Relaxed structures from a DFT study of these cases:
- Ta in place of one Pt atom in the top plane of the Pt(111) surface
- Ta in place of one Pt atom 2.3 Å below the Pt(111) surface
- Ta in place of one Pt atom 4.6 Å below the Pt(111) surface

They can include metastable forms, forms that only their symmetry keeps from distorting, and reference structures, such as a clean host or a free molecule. Many lattices were held, and may come from another functional. Learned potentials proposed many of the starting structures, and made any amorphous part.

A slab (41 Pt and 1 Ta atoms), relaxed in rev-vdW-DF2 with the first 14 atoms held:
42
Lattice="7.3901 0 0 -3.695 6.4 0 0 0 24.9" pbc="T T F"
Pt 4.223 0.61 5.5
Pt -0.528 1.524 5.5
Pt 2.111 2.438 5.5
Pt 4.751 3.352 5.5
Pt 0 4.267 5.5
Pt 2.639 5.181 5.5
Pt -2.112 6.095 5.5
Pt 5.807 0.305 7.781
Pt 1.056 1.219 7.781
Pt 3.695 2.133 7.781
Pt -1.056 3.048 7.781
Pt 1.584 3.962 7.781
Pt 4.223 4.876 7.781
Pt -0.528 5.79 7.781
Pt 7.381 0.003 10.045
Pt 2.641 0.904 10.045
Pt 0.536 2.749 10.045
Pt 5.278 1.832 10.063
Pt 3.171 3.655 10.063
Pt -1.587 4.569 10.063
Pt 1.056 5.485 10.061
Pt 4.222 0.603 12.341
Pt -0.526 1.523 12.322
Pt 2.11 2.434 12.322
Pt 4.749 3.351 12.344
Pt 0.003 4.267 12.341
Pt 2.634 5.182 12.34
Pt -2.114 6.096 12.321
Pt 1.055 1.216 14.613
Pt 3.694 2.138 14.616
Pt -1.065 3.04 14.616
Pt 4.229 4.868 14.616
Pt 5.806 0.292 14.658
Pt 1.573 3.963 14.657
Pt -0.522 5.792 14.657
Ta 1.054 5.482 16.772
Pt 2.697 0.933 16.929
Pt 5.306 1.783 16.94
Pt 0.477 2.779 16.929
Pt 3.116 3.649 16.938
Pt -1.563 4.614 16.94
Pt 3.685 6.334 16.929

A slab (41 Pt and 1 Ta atoms), relaxed in rev-vdW-DF2 with the first 14 atoms held:
42
Lattice="7.3901 0 0 -3.695 6.4 0 0 0 24.9" pbc="T T F"
Pt 4.223 0.61 5.5
Pt -0.528 1.524 5.5
Pt 2.111 2.438 5.5
Pt 4.751 3.352 5.5
Pt 0 4.267 5.5
Pt 2.639 5.181 5.5
Pt -2.112 6.095 5.5
Pt 5.807 0.305 7.781
Pt 1.056 1.219 7.781
Pt 3.695 2.133 7.781
Pt -1.056 3.048 7.781
Pt 1.584 3.962 7.781
Pt 4.223 4.876 7.781
Pt -0.528 5.79 7.781
Pt 2.642 0.912 10.048
Pt 5.275 1.828 10.048
Pt 0.528 2.744 10.049
Pt 1.057 5.491 10.048
Pt 3.168 3.662 10.074
Pt -1.587 4.572 10.074
Pt -3.692 6.398 10.074
Pt 4.223 0.612 12.334
Pt -0.537 1.548 12.318
Pt 2.098 2.422 12.318
Pt 0.023 4.267 12.318
Pt 4.73 3.377 12.374
Pt 2.669 5.191 12.375
Pt -2.119 6.068 12.375
Pt 5.854 0.332 14.602
Pt 1.081 1.178 14.595
Pt 3.652 2.165 14.601
Pt -1.106 3.053 14.594
Pt 1.611 4.008 14.595
Pt -0.529 5.742 14.602
Ta 4.223 4.879 14.719
Pt 0.529 2.747 16.839
Pt 2.648 0.909 16.903
Pt 5.268 1.832 16.903
Pt 3.177 3.678 16.923
Pt -1.601 4.574 16.922
Pt 1.062 5.5 16.904
Pt -3.683 6.388 16.922

A slab (41 Pt and 1 Ta atoms), relaxed in rev-vdW-DF2 with the first 14 atoms held:
42
Lattice="7.3901 0 0 -3.695 6.4 0 0 0 24.9" pbc="T T F"
Pt 4.223 0.61 5.5
Pt -0.528 1.524 5.5
Pt 2.111 2.438 5.5
Pt 4.751 3.352 5.5
Pt 0 4.267 5.5
Pt 2.639 5.181 5.5
Pt -2.112 6.095 5.5
Pt 5.807 0.305 7.781
Pt 1.056 1.219 7.781
Pt 3.695 2.133 7.781
Pt -1.056 3.048 7.781
Pt 1.584 3.962 7.781
Pt 4.223 4.876 7.781
Pt -0.528 5.79 7.781
Pt -0.006 0.014 10.051
Pt 2.631 0.901 10.052
Pt 5.264 1.848 10.086
Pt 0.544 2.741 10.051
Pt 3.193 3.66 10.085
Pt -1.593 4.548 10.085
Pt 1.056 5.485 10.074
Pt 4.203 0.64 12.331
Pt -0.562 1.518 12.325
Pt 2.128 2.471 12.325
Pt -0.014 4.231 12.33
Pt 2.679 5.184 12.33
Pt -2.087 6.065 12.326
Ta 4.752 3.351 12.358
Pt 5.815 0.285 14.611
Pt 1.058 1.218 14.593
Pt 3.694 2.143 14.571
Pt -1.062 3.038 14.571
Pt 1.567 3.963 14.61
Pt 4.237 4.871 14.571
Pt -0.514 5.803 14.611
Pt 0 0.012 16.925
Pt 2.631 0.904 16.926
Pt 5.276 1.832 16.884
Pt 0.543 2.737 16.926
Pt 3.176 3.656 16.884
Pt -1.582 4.563 16.885
Pt 1.059 5.484 16.919
